Relaxed structures: F-43m BeTe(110) on Pm-3m BaSnO3(110)

3 cells of BeTe(110) on 3 of BaSnO3(110), with [1-1-2] along [1-11]; the film is strained by +3.3% and +3.3% in the plane and −1.2% along its normal. The learned potential PET-MAD placed the film on the substrate, for up to three pairs of terminations. DFT then relaxed up to 6 Å on each side of the interface, with the rest of the substrate held and the rest of the film rigid, and the same atoms of each slab alone.

The interface (21 Ba, 30 Be, 63 O, 21 Sn and 30 Te atoms), relaxed in r2SCAN+rVV10:
165
Lattice="4.1233 5.8312 0 -8.2465 5.8312 0 0 0 53.76" pbc="T T F"
O -6.184 4.471 7.181
O -2.061 4.47 7.181
O 2.063 4.471 7.181
Ba -4.122 5.684 8.19
Ba 0.001 5.684 8.19
Ba -4.122 11.515 8.19
O 0.001 2.621 8.333
O -4.122 8.452 8.333
O 0.001 8.452 8.333
Sn -2.06 2.974 8.43
Sn 2.063 2.974 8.43
Sn -2.06 8.805 8.43
O -6.185 7.136 9.629
O -2.061 7.136 9.629
O 2.062 7.136 9.629
O -2.065 4.23 10.001
O 2.058 4.23 10.001
O -2.065 10.061 10.001
O -0.001 0.017 11.26
Ba -0.002 2.889 11.311
Sn -6.185 5.826 11.264
O -4.124 5.848 11.26
Sn -2.062 5.826 11.264
O -0.001 5.848 11.26
Sn 2.061 5.826 11.264
Ba -4.126 8.72 11.311
Ba -0.003 8.72 11.311
O -2.062 1.458 12.733
O -6.185 4.373 12.733
O -2.062 4.373 12.733
O 2.062 4.373 12.733
O -6.185 7.289 12.733
O -2.062 7.289 12.733
Ba 0 0 14.191
O -4.123 2.916 14.191
Sn -2.062 2.916 14.191
O 0 2.916 14.191
Sn 2.062 2.916 14.191
Ba -4.123 5.831 14.191
Ba 0 5.831 14.191
O -4.123 8.747 14.191
Sn -2.062 8.747 14.191
O -2.062 1.458 15.649
O -6.185 4.373 15.649
O -2.062 4.373 15.649
O 2.062 4.373 15.649
O -6.185 7.289 15.649
O -2.062 7.289 15.649
O 0 0 17.107
Ba -4.123 2.916 17.107
Ba 0 2.916 17.107
Sn -6.185 5.831 17.107
O -4.123 5.831 17.107
Sn -2.062 5.831 17.107
O 0 5.831 17.107
Sn 2.062 5.831 17.107
Ba -4.123 8.747 17.107
O -2.062 1.458 18.564
O -6.185 4.373 18.564
O -2.062 4.373 18.564
O 2.062 4.373 18.564
O -6.185 7.289 18.564
O -2.062 7.289 18.564
Ba 0 0 20.022
O -4.123 2.916 20.022
Sn -2.062 2.916 20.022
O 0 2.916 20.022
Sn 2.062 2.916 20.022
Ba -4.123 5.831 20.022
Ba 0 5.831 20.022
O -4.123 8.747 20.022
Sn -2.062 8.747 20.022
O -2.062 1.458 21.48
O -6.185 4.373 21.48
O -2.062 4.373 21.48
O 2.062 4.373 21.48
O -6.185 7.289 21.48
O -2.062 7.289 21.48
O 0.002 0.003 22.932
Ba 0.041 2.897 22.898
Sn -2.065 5.838 22.907
Sn 2.076 5.827 22.915
O 0.018 5.858 22.919
Ba -0.07 8.743 22.935
Sn -6.2 5.813 22.974
O -4.147 5.783 22.968
Ba -4.109 8.726 22.994
O 2.046 4.332 24.285
O -1.999 4.432 24.421
O -2.116 7.243 24.351
O -6.184 7.23 24.503
O 2.137 7.157 24.522
O -2.125 10.194 24.492
O 0.091 8.679 25.624
Sn -2.044 2.938 25.743
O -0.004 2.884 25.741
Ba -0.033 5.867 25.718
Ba -4.106 5.867 25.783
Sn 2.008 3.073 25.859
Ba -8.151 5.795 25.917
O -4.286 8.643 25.988
Sn -2.027 8.703 26.068
O 2.063 4.814 27.038
O -6.051 4.862 27.323
O -2.129 3.696 27.559
Be 1.783 4.835 28.51
Be -2.837 3.129 28.735
Te 1.447 2.377 28.904
Te 0.204 6.668 28.987
Te -5.192 4.629 29.085
Be -4.954 6.957 29.581
Te 3.517 5.462 30.751
Be 0.07 1.997 30.91
Te -1.799 3.655 30.9
Be -1.09 6.056 30.903
Te -3.155 7.546 30.943
Be -2.694 9.983 30.919
Te 1.548 2.594 32.815
Be -3.231 3.117 32.82
Te -5.284 4.591 32.819
Be 2.24 5.022 32.796
Te 0.233 6.535 32.875
Be -4.647 7.016 32.862
Be 0.181 2.134 34.797
Te -1.86 3.6 34.796
Te 3.638 5.544 34.796
Be -1.193 6.022 34.797
Te -3.234 7.487 34.796
Be -2.568 9.909 34.797
Te 1.576 2.628 36.767
Be -3.255 3.106 36.768
Te -5.296 4.572 36.767
Be 2.243 5.05 36.768
Te 0.202 6.515 36.767
Be -4.629 6.993 36.768
Be 0.181 2.134 38.739
Te -1.86 3.6 38.738
Te 3.638 5.544 38.738
Be -1.193 6.022 38.739
Te -3.234 7.487 38.738
Be -2.568 9.909 38.739
Te 1.576 2.628 40.709
Be -3.255 3.106 40.71
Te -5.296 4.572 40.709
Be 2.243 5.05 40.71
Te 0.202 6.515 40.709
Be -4.629 6.993 40.71
Be 0.171 2.133 42.661
Te -1.868 3.597 42.671
Te 3.63 5.541 42.671
Be -1.203 6.02 42.661
Te -3.242 7.484 42.671
Be -2.578 9.908 42.661
Te 1.591 2.633 44.633
Te -5.281 4.577 44.633
Te 0.217 6.521 44.633
Be -3.246 3.112 44.685
Be 2.252 5.056 44.685
Be -4.62 7 44.685
Be -0.202 1.996 46.092
Be -1.577 5.884 46.092
Be -2.951 9.771 46.092
Te -1.924 3.574 46.695
Te 3.573 5.518 46.695
Te -3.299 7.462 46.695

The strained slab of F-43m BeTe(110) alone (30 Be and 30 Te atoms), relaxed in r2SCAN+rVV10:
60
Lattice="4.1233 5.8312 0 -8.2465 5.8312 0 0 0 32" pbc="T T F"
Te 1.48 2.426 7.059
Te -5.392 4.368 7.059
Te 0.105 6.314 7.059
Be -3.668 2.792 7.66
Be 1.829 4.736 7.662
Be -5.043 6.679 7.662
Be 0.155 1.962 9.067
Te -1.878 3.428 9.116
Te 3.62 5.372 9.117
Be -1.22 5.85 9.067
Te -3.252 7.316 9.117
Be -2.594 9.737 9.067
Te 1.537 2.448 11.078
Be -3.294 2.929 11.089
Te -5.335 4.392 11.078
Be 2.204 4.873 11.089
Te 0.162 6.336 11.078
Be -4.668 6.816 11.089
Be 0.149 1.957 13.044
Te -1.892 3.423 13.042
Te 3.606 5.366 13.042
Be -1.225 5.845 13.044
Te -3.266 7.31 13.042
Be -2.6 9.732 13.044
Te 1.544 2.451 15.013
Be -3.287 2.929 15.015
Te -5.328 4.395 15.013
Be 2.211 4.873 15.015
Te 0.17 6.338 15.013
Be -4.661 6.816 15.015
Be 0.149 1.957 16.986
Te -1.892 3.423 16.984
Te 3.606 5.366 16.984
Be -1.225 5.845 16.986
Te -3.266 7.31 16.984
Be -2.6 9.732 16.986
Te 1.544 2.451 18.955
Be -3.287 2.929 18.957
Te -5.328 4.395 18.955
Be 2.211 4.873 18.957
Te 0.17 6.338 18.955
Be -4.661 6.816 18.957
Be 0.139 1.956 20.907
Te -1.9 3.42 20.918
Te 3.598 5.364 20.918
Be -1.235 5.843 20.907
Te -3.274 7.307 20.918
Be -2.61 9.73 20.907
Te 1.559 2.456 22.88
Be -3.278 2.935 22.931
Te -5.313 4.4 22.88
Be 2.22 4.879 22.931
Te 0.185 6.344 22.88
Be -4.652 6.822 22.931
Be -0.234 1.819 24.338
Be -1.609 5.707 24.338
Be -2.983 9.594 24.338
Te -1.956 3.397 24.941
Te 3.541 5.341 24.941
Te -3.331 7.285 24.941
